Relaxed structures: Fm-3m GdSb(100) on Pm-3m MgPd(100)

5 cells of GdSb(100) on 10 of MgPd(100), with [031] along [013]; the film is strained by +0.9% and +0.9% in the plane and +0.0% along its normal. The learned potential PET-MAD placed the film on the substrate, for up to three pairs of terminations. DFT then relaxed up to 6 Å on each side of the interface, with the rest of the substrate held and the rest of the film rigid, and the same atoms of each slab alone.

The interface (20 Gd, 40 Mg, 40 Pd and 20 Sb atoms), relaxed in r2SCAN+rVV10:
120
Lattice="3.1422 9.4266 0 -9.4266 3.1422 0 0 0 35.84" pbc="T T F"
Mg -0.002 0.003 6.705
Mg -6.287 3.145 6.705
Mg -3.144 3.145 6.705
Mg -0.002 3.145 6.705
Mg -6.287 6.287 6.705
Mg -3.144 6.287 6.705
Mg -0.002 6.287 6.705
Mg -6.287 9.429 6.705
Mg -3.144 9.429 6.705
Mg -0.002 9.429 6.705
Pd -4.712 1.573 8.17
Pd -1.57 1.573 8.17
Pd -7.854 4.715 8.17
Pd -4.712 4.715 8.17
Pd -1.57 4.715 8.17
Pd 1.572 4.715 8.17
Pd -4.712 7.857 8.17
Pd -1.57 7.857 8.17
Pd 1.572 7.857 8.17
Pd -4.712 10.999 8.17
Mg -9.425 3.143 9.781
Mg -6.283 3.143 9.781
Mg -3.14 3.143 9.781
Mg 0.002 3.143 9.781
Mg -6.283 6.285 9.781
Mg -3.14 6.285 9.781
Mg 0.002 6.285 9.781
Mg -6.283 9.428 9.781
Mg -3.14 9.428 9.781
Mg 0.002 9.428 9.781
Pd -4.712 1.571 11.337
Pd -1.57 1.571 11.337
Pd -7.854 4.714 11.337
Pd -4.712 4.714 11.337
Pd -1.57 4.714 11.337
Pd -7.854 7.856 11.337
Pd -4.712 7.856 11.337
Pd -1.57 7.856 11.337
Pd 1.572 7.856 11.337
Pd -4.712 10.998 11.337
Mg -6.283 3.143 12.921
Mg -3.159 3.137 12.922
Mg -0.005 3.143 12.919
Mg -9.408 3.151 12.922
Mg -6.276 6.267 12.922
Mg -3.141 6.292 12.92
Mg 0.003 6.286 12.899
Mg -6.284 9.423 12.921
Mg -3.148 9.446 12.922
Mg 0.006 9.427 12.922
Pd -1.573 1.572 14.456
Pd -7.86 4.725 14.481
Pd -4.703 4.722 14.482
Pd -1.609 4.712 14.452
Pd -7.847 7.816 14.453
Pd -4.713 7.857 14.456
Pd -1.575 7.896 14.454
Pd 1.613 7.867 14.455
Pd -4.722 10.994 14.481
Pd -1.563 10.99 14.483
Mg 0.008 6.288 15.824
Mg -6.285 3.148 15.996
Mg -0.07 3.104 16.034
Mg -3.186 6.357 16.044
Mg -6.244 9.356 16.045
Mg -0.038 0.023 16.085
Mg -3.105 3.128 16.079
Mg -6.262 6.325 16.088
Mg -3.157 9.393 16.077
Mg 0.074 9.473 16.056
Pd 1.39 4.748 17.443
Pd -1.527 4.892 17.431
Pd 1.539 7.68 17.445
Pd -1.398 7.814 17.434
Pd -7.83 4.741 17.467
Pd -4.689 4.682 17.476
Pd -4.731 11.028 17.462
Pd -1.606 10.985 17.47
Pd -1.566 1.601 17.799
Pd -4.703 7.87 17.798
Sb 0.003 6.317 19.401
Sb -3.693 1.281 19.831
Sb 0.569 1.949 19.83
Gd -6.28 3.182 19.753
Sb -4.372 5.767 19.823
Sb -5.039 10.03 19.839
Gd -1.943 3.802 19.921
Gd -6.894 7.525 19.921
Gd -2.513 8.28 19.913
Gd 1.956 8.847 19.913
Gd -3.768 1.31 22.92
Sb -6.275 3.189 22.915
Gd -8.784 5.065 22.92
Gd -4.399 5.697 22.918
Gd 0.007 6.331 22.898
Gd -5.01 10.109 22.922
Sb -1.871 3.832 22.968
Sb -6.92 7.594 22.969
Sb -2.49 8.209 22.965
Sb 1.887 8.829 22.966
Sb -3.764 1.301 25.993
Sb 0.635 1.93 25.993
Sb -4.392 5.7 25.993
Sb 0.007 6.329 25.993
Sb -5.021 10.099 25.993
Gd -6.275 3.187 26.069
Gd -1.876 3.815 26.069
Gd -6.903 7.586 26.069
Gd -2.504 8.214 26.069
Gd 1.895 8.843 26.069
Gd -3.767 1.302 28.973
Gd 0.632 1.93 28.973
Gd -4.396 5.701 28.973
Gd 0.003 6.329 28.973
Gd -5.024 10.1 28.973
Sb -6.28 3.186 29.209
Sb -1.881 3.815 29.209
Sb -6.908 7.586 29.209
Sb -2.509 8.214 29.209
Sb 1.89 8.842 29.209

The strained slab of Fm-3m GdSb(100) alone (20 Gd and 20 Sb atoms), relaxed in r2SCAN+rVV10:
40
Lattice="3.1422 9.4266 0 -9.4266 3.1422 0 0 0 23.04" pbc="T T F"
Sb -3.762 1.311 6.765
Sb 0.637 1.94 6.765
Sb -4.391 5.71 6.765
Sb 0.008 6.339 6.765
Sb -5.019 10.11 6.765
Gd -6.276 3.197 6.981
Gd -1.877 3.825 6.981
Gd -6.904 7.596 6.981
Gd -2.505 8.224 6.981
Gd 1.894 8.853 6.981
Gd -3.76 1.31 9.918
Gd 0.639 1.939 9.918
Gd -4.389 5.709 9.918
Gd 0.01 6.338 9.918
Gd -5.017 10.108 9.918
Sb -6.274 3.196 9.997
Sb -1.875 3.824 9.997
Sb -6.903 7.595 9.997
Sb -2.503 8.223 9.997
Sb 1.895 8.852 9.997
Sb -3.759 1.308 13.023
Sb 0.64 1.937 13.023
Sb -4.388 5.707 13.023
Sb 0.011 6.336 13.023
Sb -5.016 10.107 13.023
Gd -6.27 3.194 13.098
Gd -1.871 3.822 13.098
Gd -6.899 7.593 13.098
Gd -2.5 8.221 13.098
Gd 1.899 8.85 13.098
Gd -3.763 1.309 16.002
Gd 0.636 1.937 16.002
Gd -4.391 5.708 16.002
Gd 0.008 6.337 16.002
Gd -5.019 10.107 16.002
Sb -6.275 3.193 16.238
Sb -1.876 3.822 16.238
Sb -6.903 7.593 16.238
Sb -2.504 8.221 16.238
Sb 1.895 8.85 16.238

The interface (20 Gd, 40 Mg, 40 Pd and 20 Sb atoms), relaxed in r2SCAN+rVV10:
120
Lattice="3.1422 9.4266 0 -9.4266 3.1422 0 0 0 36" pbc="T T F"
Pd -1.573 1.571 6.517
Pd -7.857 4.713 6.517
Pd -4.715 4.713 6.517
Pd -1.573 4.713 6.517
Pd 1.57 4.713 6.517
Pd -4.715 7.855 6.517
Pd -1.573 7.855 6.517
Pd 1.57 7.855 6.517
Pd -4.715 10.997 6.517
Pd -1.573 10.997 6.517
Mg -0.001 -0.001 7.911
Mg -6.285 3.142 7.911
Mg -3.143 3.142 7.911
Mg -0.001 3.142 7.911
Mg -6.285 6.284 7.911
Mg -3.143 6.284 7.911
Mg -0.001 6.284 7.911
Mg -6.285 9.426 7.911
Mg -3.143 9.426 7.911
Mg -0.001 9.426 7.911
Pd -4.713 1.572 9.517
Pd -1.57 1.572 9.517
Pd -7.855 4.714 9.517
Pd -4.713 4.714 9.517
Pd -1.57 4.714 9.517
Pd 1.572 4.714 9.517
Pd -4.713 7.857 9.517
Pd -1.57 7.857 9.517
Pd 1.572 7.856 9.517
Pd -4.713 10.999 9.517
Mg -0.001 0 11.049
Mg -6.286 3.142 11.049
Mg -3.144 3.142 11.049
Mg -0.001 3.142 11.049
Mg -6.286 6.285 11.049
Mg -3.144 6.285 11.049
Mg -0.001 6.285 11.049
Mg -6.286 9.427 11.049
Mg -3.144 9.427 11.049
Mg -0.001 9.427 11.049
Pd -1.591 1.562 12.623
Pd -7.854 4.697 12.605
Pd -4.706 4.696 12.622
Pd -1.589 4.712 12.605
Pd 1.57 4.715 12.573
Pd -4.698 7.86 12.607
Pd -1.581 7.874 12.624
Pd 1.567 7.872 12.607
Pd -4.697 11.006 12.623
Pd -1.573 10.997 12.638
Mg -0.034 3.129 14.148
Mg -6.271 6.254 14.149
Mg -6.263 3.123 14.249
Mg -3.162 3.118 14.248
Mg -3.144 6.287 14.194
Mg -0.016 6.319 14.153
Mg -6.253 9.443 14.154
Mg 3.14 9.426 14.194
Mg -0.028 9.444 14.252
Mg -3.126 9.452 14.254
Pd 1.57 4.716 15.567
Pd -7.88 4.691 15.722
Pd -1.597 4.737 15.724
Pd -4.693 7.833 15.733
Pd 1.593 7.879 15.734
Pd -1.554 1.554 15.828
Pd -4.697 4.733 15.826
Pd -1.591 7.833 15.84
Pd -4.739 11.017 15.837
Pd -4.715 1.575 15.971
Mg 0.04 3.221 17.172
Mg 0.076 6.24 17.187
Mg -6.367 6.324 17.178
Mg -6.328 9.347 17.193
Mg -0.003 0.011 17.439
Mg -3.08 3.144 17.379
Mg -6.288 3.206 17.377
Mg -3.147 6.281 17.439
Mg -3.203 9.429 17.381
Mg -0.004 9.368 17.382
Sb 1.558 4.759 19.782
Sb -7.263 3.502 20.093
Sb -2.841 4.157 20.089
Sb -3.469 8.505 20.106
Sb 0.958 9.157 20.102
Gd -4.725 1.613 20.292
Gd -0.355 2.238 20.341
Gd -5.348 5.99 20.343
Gd -0.961 6.677 20.341
Gd -5.952 10.42 20.344
Gd 1.558 4.76 23.245
Sb -4.724 1.618 23.308
Sb -0.319 2.251 23.318
Gd -7.231 3.499 23.269
Gd -2.843 4.124 23.269
Sb -5.359 6.023 23.32
Sb -0.949 6.638 23.319
Gd -3.465 8.538 23.273
Gd 0.923 9.161 23.272
Sb -5.989 10.41 23.321
Sb -7.24 3.503 26.344
Sb -2.841 4.131 26.344
Sb 1.559 4.759 26.344
Sb -3.469 8.53 26.344
Sb 0.93 9.159 26.344
Gd -4.723 1.617 26.419
Gd -0.324 2.246 26.419
Gd -5.352 6.016 26.419
Gd -0.953 6.645 26.419
Gd -5.98 10.416 26.419
Gd -7.243 3.503 29.324
Gd -2.844 4.132 29.324
Gd 1.555 4.76 29.324
Gd -3.472 8.531 29.324
Gd 0.927 9.159 29.324
Sb -4.728 1.617 29.559
Sb -0.329 2.245 29.559
Sb -5.356 6.016 29.559
Sb -0.957 6.645 29.559
Sb -5.985 10.415 29.559
